Relaxed crystal structures

PrRuO3 (Pnma), relaxed in r2SCAN:
{"group": "Pnma", "cell": {"a": 6.01, "b": 7.738, "c": 5.329}, "sites": [["Pr", "4c", 0.0731, 0.25, 0.4724], ["Ru", "4a", 0, 0, 0], ["O", "4c", 0.4587, 0.25, 0.6017], ["O", "8d", 0.1952, 0.5474, 0.6878]]}

SrLaMgRuO6 (Pc), relaxed in r2SCAN:
{"group": "Pc", "cell": {"a": 5.575, "b": 5.576, "c": 9.633, "beta": 125.27}, "sites": [["Sr", "2a", 0, 0.2265, 0], ["La", "2a", 0.4903, 0.2797, 0.5007], ["Mg", "2a", 0.746, 0.2473, 0.2502], ["Ru", "2a", 0.2463, 0.2494, 0.75], ["O", "2a", 0.0106, 0.4697, 0.7816], ["O", "2a", 0.0736, 0.0276, 0.2863], ["O", "2a", 0.4315, 0.4819, 0.2161], ["O", "2a", 0.4851, 0.0391, 0.7131], ["O", "2a", 0.5471, 0.2639, 0.993], ["O", "2a", 0.9295, 0.2417, 0.5062]]}

SrCoRuO5 (C2/c), relaxed in r2SCAN:
{"group": "C2/c", "cell": {"a": 6.592, "b": 9.22, "c": 7.273, "beta": 111.91}, "sites": [["Sr", "4e", 0, 0.3327, 0.25], ["Co", "4e", 0, 0.6836, 0.25], ["Ru", "4a", 0, 0, 0], ["O", "4e", 0, 0.0682, 0.25], ["O", "8f", 0.0943, 0.1939, 0.5993], ["O", "8f", 0.1953, 0.4399, 0.9256]]}

Ca2LaRuO6 (Pc), relaxed in r2SCAN:
{"group": "Pc", "cell": {"a": 5.606, "b": 5.849, "c": 9.8, "beta": 124.68}, "sites": [["Ca", "2a", 0, 0.1913, 0], ["Ca", "2a", 0.2645, 0.2465, 0.7476], ["La", "2a", 0.5251, 0.3047, 0.4941], ["Ru", "2a", 0.763, 0.2495, 0.2456], ["O", "2a", 0.0982, 0.2012, 0.4754], ["O", "2a", 0.4227, 0.2931, 0.0182], ["O", "2a", 0.5328, 0.0675, 0.2973], ["O", "2a", 0.654, 0.4706, 0.8103], ["O", "2a", 0.8766, 0.0266, 0.6817], ["O", "2a", 0.9964, 0.4302, 0.1952]]}

SrCaYRuO6 (Pc), relaxed in r2SCAN:
{"group": "Pc", "cell": {"a": 5.654, "b": 5.799, "c": 9.804, "beta": 124.67}, "sites": [["Sr", "2a", 0, 0.2096, 0], ["Ca", "2a", 0.4735, 0.3054, 0.5003], ["Y", "2a", 0.7402, 0.2459, 0.2509], ["Ru", "2a", 0.2392, 0.2509, 0.7491], ["O", "2a", 0.0139, 0.4515, 0.7939], ["O", "2a", 0.1147, 0.0314, 0.3038], ["O", "2a", 0.3857, 0.4794, 0.1991], ["O", "2a", 0.4708, 0.0655, 0.6987], ["O", "2a", 0.5536, 0.2873, 0.9823], ["O", "2a", 0.9026, 0.224, 0.5179]]}

Rb3NaRu2O8 (P-3m1), relaxed in r2SCAN:
{"group": "P-3m1", "cell": {"a": 6.053, "c": 7.913}, "sites": [["Rb", "1a", 0, 0, 0], ["Rb", "2d", "1/3", "2/3", 0.3468], ["Na", "1b", 0, 0, 0.5], ["Ru", "2d", "1/3", "2/3", 0.7814], ["O", "2d", "1/3", "2/3", 1.002], ["O", "6i", 0.1769, 0.8231, 0.6931]]}
